Relaxed structures: R3m BaTiO3(11-20) on P21/c SrNb2O6(010)

4 cells of BaTiO3(11-20) on 1 of SrNb2O6(010), with [1-10-1] along [100]; the film is strained by −2.9% and −4.0% in the plane and +2.2% along its normal. The learned potential PET-MAD placed the film on the substrate, for up to three pairs of terminations. DFT then relaxed up to 6 Å on each side of the interface, with the rest of the substrate held and the rest of the film rigid, and the same atoms of each slab alone.

The strained slab of R3m BaTiO3(11-20) alone (28 Ba, 84 O and 28 Ti atoms), relaxed in r2SCAN+rVV10:
140
Lattice="7.6884 0 0 0.068 11.0025 0 0 0 33.6" pbc="T T F"
O 3.874 5.059 6.94
O 7.715 5.059 6.94
O 3.907 10.561 6.94
O 7.75 10.56 6.94
Ba 1.944 3.711 8.002
Ba 5.788 3.711 8.011
Ba 1.978 9.212 8.004
Ba 5.822 9.212 8.009
O 1.921 1.135 8.087
O 5.765 1.136 8.09
O 1.955 6.637 8.087
O 5.799 6.637 8.09
Ti 3.84 0.758 8.209
Ti 7.685 0.758 8.209
Ti 3.874 6.259 8.209
Ti 7.719 6.26 8.209
O 3.853 2.433 9.565
O 7.7 2.433 9.565
O 3.87 5.128 9.624
O 7.716 5.128 9.624
O 3.887 7.934 9.565
O 7.734 7.935 9.565
O 3.904 10.629 9.624
O 7.749 10.629 9.624
Ba 1.922 0.951 11.049
Ba 5.766 0.951 11.049
Ti 3.858 3.622 11.016
Ti 7.703 3.622 11.016
O 1.939 3.755 11.023
O 5.783 3.755 11.02
Ba 1.956 6.452 11.048
Ba 5.8 6.452 11.049
Ti 3.892 9.123 11.017
Ti 7.737 9.123 11.017
O 1.973 9.256 11.022
O 5.817 9.256 11.02
O 3.852 2.361 12.435
O 7.695 2.361 12.435
O 3.885 7.862 12.435
O 7.729 7.862 12.436
O 3.868 5.126 12.5
O 7.712 5.126 12.5
O 3.902 10.627 12.5
O 7.746 10.627 12.5
Ti 0.016 0.905 13.908
Ti 3.861 0.905 13.908
O 1.913 0.987 13.911
O 5.757 0.987 13.911
Ba 1.943 3.691 13.91
Ba 5.787 3.691 13.91
Ti 0.05 6.406 13.908
Ti 3.894 6.406 13.908
O 1.946 6.488 13.911
O 5.791 6.488 13.911
Ba 1.977 9.192 13.91
Ba 5.821 9.192 13.91
O 3.868 5.107 15.339
O 7.713 5.107 15.339
O 3.902 10.608 15.339
O 7.747 10.608 15.339
O 3.851 2.357 15.371
O 7.696 2.357 15.371
O 3.885 7.858 15.371
O 7.73 7.858 15.371
Ba 1.926 0.94 16.798
Ba 5.77 0.94 16.798
Ti 0.033 3.656 16.797
O 1.929 3.737 16.799
Ti 3.877 3.656 16.797
O 5.774 3.737 16.799
Ba 1.96 6.441 16.798
Ba 5.804 6.441 16.798
Ti 0.067 9.157 16.797
O 1.964 9.238 16.799
Ti 3.911 9.157 16.797
O 5.808 9.238 16.799
O 3.851 2.357 18.228
O 7.696 2.357 18.228
O 3.885 7.858 18.228
O 7.73 7.858 18.228
O 3.869 5.108 18.26
O 7.713 5.108 18.26
O 3.902 10.609 18.26
O 7.747 10.609 18.26
Ti 0.016 0.905 19.685
Ti 3.861 0.905 19.685
O 1.913 0.987 19.688
O 5.757 0.987 19.688
Ba 1.943 3.691 19.687
Ba 5.787 3.691 19.687
Ti 0.05 6.406 19.685
Ti 3.894 6.406 19.685
O 1.946 6.488 19.688
O 5.791 6.488 19.688
Ba 1.977 9.192 19.687
Ba 5.821 9.192 19.687
O 3.851 2.357 21.148
O 7.696 2.357 21.148
O 3.868 5.107 21.116
O 7.713 5.107 21.116
O 3.885 7.858 21.148
O 7.73 7.858 21.148
O 3.902 10.608 21.116
O 7.747 10.608 21.116
Ba 1.924 0.928 22.541
Ba 5.768 0.928 22.541
Ba 1.958 6.429 22.541
Ba 5.802 6.429 22.541
Ti 3.865 3.602 22.588
Ti 7.71 3.602 22.588
O 1.937 3.739 22.579
O 5.781 3.739 22.579
Ti 3.9 9.104 22.588
Ti 7.744 9.104 22.588
O 1.971 9.24 22.579
O 5.815 9.24 22.579
O 3.853 2.415 24.031
O 7.697 2.415 24.031
O 3.871 5.106 23.985
O 7.715 5.106 23.985
O 3.887 7.916 24.031
O 7.731 7.916 24.031
O 3.905 10.607 23.985
O 7.749 10.607 23.985
Ti 3.842 0.742 25.389
Ti 7.686 0.742 25.389
Ti 3.876 6.243 25.389
Ti 7.72 6.243 25.389
O 1.919 1.123 25.518
O 5.763 1.123 25.518
O 1.953 6.624 25.518
O 5.797 6.624 25.518
Ba 1.944 3.694 25.61
Ba 5.788 3.694 25.61
Ba 1.978 9.195 25.61
Ba 5.822 9.195 25.61
O 3.871 5.054 26.671
O 7.715 5.054 26.671
O 3.905 10.556 26.671
O 7.749 10.556 26.671
